Relaxed structures: Fm-3m PbS(100) on P-4m2 InGaP2(100) [zincblende (110)]

4 cells of PbS(100) on 3 of InGaP2(100), with [001] along [001]; the film is strained by +0.5% and −4.0% in the plane and +0.7% along its normal. The learned potential PET-MAD placed the film on the substrate, for up to three pairs of terminations. DFT then relaxed up to 6 Å on each side of the interface, with the rest of the substrate held and the rest of the film rigid, and the same atoms of each slab alone.

The interface (18 Ga, 18 In, 36 P, 32 Pb and 32 S atoms), relaxed in r2SCAN+rVV10:
136
Lattice="0 5.7092 0 -11.954 0 0 0 0 60.48" pbc="T T F"
P -7.974 1.449 7.188
P -3.989 1.449 7.188
P -0.005 1.449 7.188
Ga -9.965 2.497 7.882
Ga -5.981 2.497 7.882
Ga -1.996 2.497 7.882
In -11.952 0.016 9.325
In -7.968 0.016 9.325
In -3.983 0.016 9.325
P -9.962 4.179 9.499
P -5.977 4.179 9.499
P -1.992 4.179 9.499
P -11.952 1.523 11.409
P -7.968 1.523 11.409
P -3.983 1.523 11.409
Ga -9.959 2.837 11.473
Ga -5.975 2.837 11.473
Ga -1.99 2.837 11.473
In -7.969 0 13.431
In -3.985 0 13.431
In 0 0 13.431
P -9.962 4.161 13.431
P -5.977 4.161 13.431
P -1.992 4.161 13.431
P -7.969 1.548 15.424
P -3.985 1.548 15.424
P 0 1.548 15.424
Ga -9.962 2.855 15.424
Ga -5.977 2.855 15.424
Ga -1.992 2.855 15.424
In -7.969 0 17.416
In -3.985 0 17.416
In 0 0 17.416
P -9.962 4.161 17.416
P -5.977 4.161 17.416
P -1.992 4.161 17.416
P -7.969 1.548 19.408
P -3.985 1.548 19.408
P 0 1.548 19.408
Ga -9.962 2.855 19.408
Ga -5.977 2.855 19.408
Ga -1.992 2.855 19.408
In -7.969 0 21.401
In -3.985 0 21.401
In 0 0 21.401
P -9.962 4.161 21.401
P -5.977 4.161 21.401
P -1.992 4.161 21.401
P -7.969 1.548 23.393
P -3.985 1.548 23.393
P 0 1.548 23.393
Ga -9.962 2.855 23.393
Ga -5.977 2.855 23.393
Ga -1.992 2.855 23.393
In -3.983 0.015 25.416
In -0.003 0.005 25.39
P -9.964 4.143 25.388
P -5.972 4.155 25.371
P -1.995 4.167 25.355
In -7.97 5.698 25.381
P -7.946 1.539 27.409
P -3.971 1.562 27.427
P -0.037 1.581 27.402
Ga -9.96 2.816 27.379
Ga -5.94 2.87 27.374
Ga -2.033 2.946 27.391
In -7.94 5.35 29.044
In -0.035 5.391 29.023
In -4.004 5.623 29.343
P -9.979 3.99 29.424
P -5.915 3.988 29.425
P -2.05 4.024 29.468
S -4.338 0.577 31.878
Pb -4.611 3.366 32.189
Pb -7.593 0.534 32.338
S -10.399 0.509 32.381
Pb -1.483 0.525 32.359
Pb -10.494 3.351 32.357
S -7.436 3.31 32.556
S -1.39 3.345 32.607
S -7.43 0.463 35.091
S -1.511 0.481 35.178
S -4.459 3.338 35.24
Pb -10.457 0.487 35.271
Pb -7.456 3.33 35.299
Pb -1.461 3.341 35.305
Pb -4.442 0.478 35.365
S -10.41 3.341 35.371
S -10.426 0.478 38.331
Pb -7.438 0.478 38.331
S -4.449 0.478 38.331
Pb -1.461 0.478 38.331
Pb -10.426 3.333 38.331
S -7.438 3.333 38.331
Pb -4.449 3.333 38.331
S -1.461 3.333 38.331
Pb -10.426 0.478 41.324
S -7.438 0.478 41.324
Pb -4.449 0.478 41.324
S -1.461 0.478 41.324
S -10.426 3.333 41.324
Pb -7.438 3.333 41.324
S -4.449 3.333 41.324
Pb -1.461 3.333 41.324
S -10.426 0.478 44.317
Pb -7.438 0.478 44.317
S -4.449 0.478 44.317
Pb -1.461 0.478 44.317
Pb -10.426 3.333 44.317
S -7.438 3.333 44.317
Pb -4.449 3.333 44.317
S -1.461 3.333 44.317
Pb -10.426 0.478 47.31
S -7.438 0.478 47.31
Pb -4.449 0.478 47.31
S -1.461 0.478 47.31
S -10.426 3.333 47.31
Pb -7.438 3.333 47.31
S -4.449 3.333 47.31
Pb -1.461 3.333 47.31
Pb -7.434 0.477 50.415
Pb -1.457 0.477 50.415
Pb -10.423 3.331 50.415
Pb -4.446 3.331 50.415
S -10.42 0.475 50.477
S -4.443 0.475 50.477
S -7.432 3.33 50.477
S -1.455 3.33 50.477
S -7.428 0.475 53.203
S -1.451 0.475 53.203
S -10.416 3.33 53.203
S -4.439 3.33 53.203
Pb -10.432 0.472 53.28
Pb -4.455 0.472 53.28
Pb -7.443 3.326 53.28
Pb -1.466 3.326 53.28

The strained slab of Fm-3m PbS(100) alone (32 Pb and 32 S atoms), relaxed in r2SCAN+rVV10:
64
Lattice="0 5.7092 0 -11.954 0 0 0 0 34.56" pbc="T T F"
Pb -7.492 0.464 6.818
Pb -1.515 0.464 6.82
Pb -10.477 3.321 6.822
Pb -4.498 3.316 6.821
S -10.393 0.47 6.903
S -4.417 0.465 6.9
S -7.408 3.323 6.901
S -1.432 3.323 6.9
S -7.436 0.472 9.624
S -1.46 0.462 9.624
S -10.427 3.328 9.624
S -4.447 3.318 9.624
Pb -10.431 0.475 9.687
Pb -4.454 0.464 9.688
Pb -7.442 3.329 9.688
Pb -1.467 3.319 9.685
S -10.438 0.471 12.793
Pb -7.449 0.471 12.793
S -4.461 0.471 12.793
Pb -1.472 0.471 12.793
Pb -10.438 3.325 12.793
S -7.449 3.325 12.793
Pb -4.461 3.325 12.793
S -1.472 3.325 12.793
Pb -10.438 0.471 15.786
S -7.449 0.471 15.786
Pb -4.461 0.471 15.786
S -1.472 0.471 15.786
S -10.438 3.325 15.786
Pb -7.449 3.325 15.786
S -4.461 3.325 15.786
Pb -1.472 3.325 15.786
S -10.438 0.471 18.779
Pb -7.449 0.471 18.779
S -4.461 0.471 18.779
Pb -1.472 0.471 18.779
Pb -10.438 3.325 18.779
S -7.449 3.325 18.779
Pb -4.461 3.325 18.779
S -1.472 3.325 18.779
Pb -10.438 0.471 21.772
S -7.449 0.471 21.772
Pb -4.461 0.471 21.772
S -1.472 0.471 21.772
S -10.438 3.325 21.772
Pb -7.449 3.325 21.772
S -4.461 3.325 21.772
Pb -1.472 3.325 21.772
S -10.432 0.468 24.939
Pb -7.446 0.469 24.877
S -4.455 0.468 24.939
Pb -1.469 0.469 24.877
Pb -10.434 3.324 24.877
S -7.443 3.322 24.939
Pb -4.457 3.324 24.877
S -1.466 3.322 24.939
Pb -10.443 0.464 27.742
S -7.439 0.468 27.665
Pb -4.466 0.464 27.742
S -1.462 0.468 27.665
S -10.428 3.322 27.665
Pb -7.455 3.319 27.742
S -4.451 3.322 27.665
Pb -1.478 3.319 27.742
